Relaxed point defects in Nb5Ge3Ga (P63/mcm)

Each is one defect in a periodic cell, named by the atoms that it adds and removes. Nearby atoms may have rearranged, and its site needn't be the most stable one. Unless it was free, the lattice is the bulk crystal's, which may come from another functional.

One interstitial O atom (Ga6Ge18Nb30O), relaxed in r2SCAN with the lattice free:
55
Lattice="7.9751 0.0223 5.3971 -3.9986 6.8974 5.4421 -4.0277 -6.9034 5.428" pbc="T T T"
Ga -0.028 0.026 2.7
Ge -1.595 -2.686 4.04
Nb 1.077 -1.898 4.013
Nb 5.766 0.037 4.04
Nb -2.908 -4.988 4.077
Nb -2.214 -0.007 4.114
Ge 3.101 -0.016 4.055
Nb 1.111 1.887 4.079
Ge -1.554 2.681 4.07
Nb -2.875 4.99 4.084
Nb -3.999 2.309 5.427
Nb 3.981 2.314 5.41
Nb -0.05 4.61 5.435
Ga 0.013 -0.028 5.461
Ge 1.718 -2.667 6.454
Nb -1.321 -1.851 6.746
Ge -2.479 -4.233 6.766
Ge -3.171 0.034 6.778
Ge 4.903 0.027 6.768
Nb 2.256 0.072 6.76
Nb -1.115 1.919 6.774
Ge 1.55 2.718 6.777
Ge -2.449 4.208 6.785
O 0.347 -2.652 7.752
Nb -0.075 -4.627 8.147
Nb -4.048 -2.294 8.139
Nb 3.948 -2.262 8.093
Ga 0.02 0.014 8.115
Nb -4.009 2.308 8.13
Nb 3.995 2.324 8.12
Nb -0.004 4.613 8.117
Ge 2.411 -4.181 9.447
Ge -4.894 0.001 9.501
Nb -2.216 0.01 9.479
Ge 3.091 0.019 9.479
Nb 1.097 1.946 9.5
Ge -1.553 2.707 9.469
Ge 2.456 4.231 9.46
Ge -1.698 -2.67 9.64
Nb 1.042 -1.906 9.607
Nb 3.925 -2.27 10.836
Nb -4.029 2.277 10.806
Nb 0.106 4.644 10.795
Ga -0.034 0.037 10.857
Nb 2.847 -4.945 12.163
Ge 1.5 -2.66 12.217
Nb -1.16 -1.866 12.233
Nb -5.824 -0.015 12.214
Ge -3.162 0.025 12.201
Nb 2.176 0.047 12.213
Nb -1.148 1.933 12.207
Ge 1.528 2.716 12.206
Nb 2.885 5.001 12.195
Ga -0.035 0.032 13.568
Ga -0.055 0.019 16.259
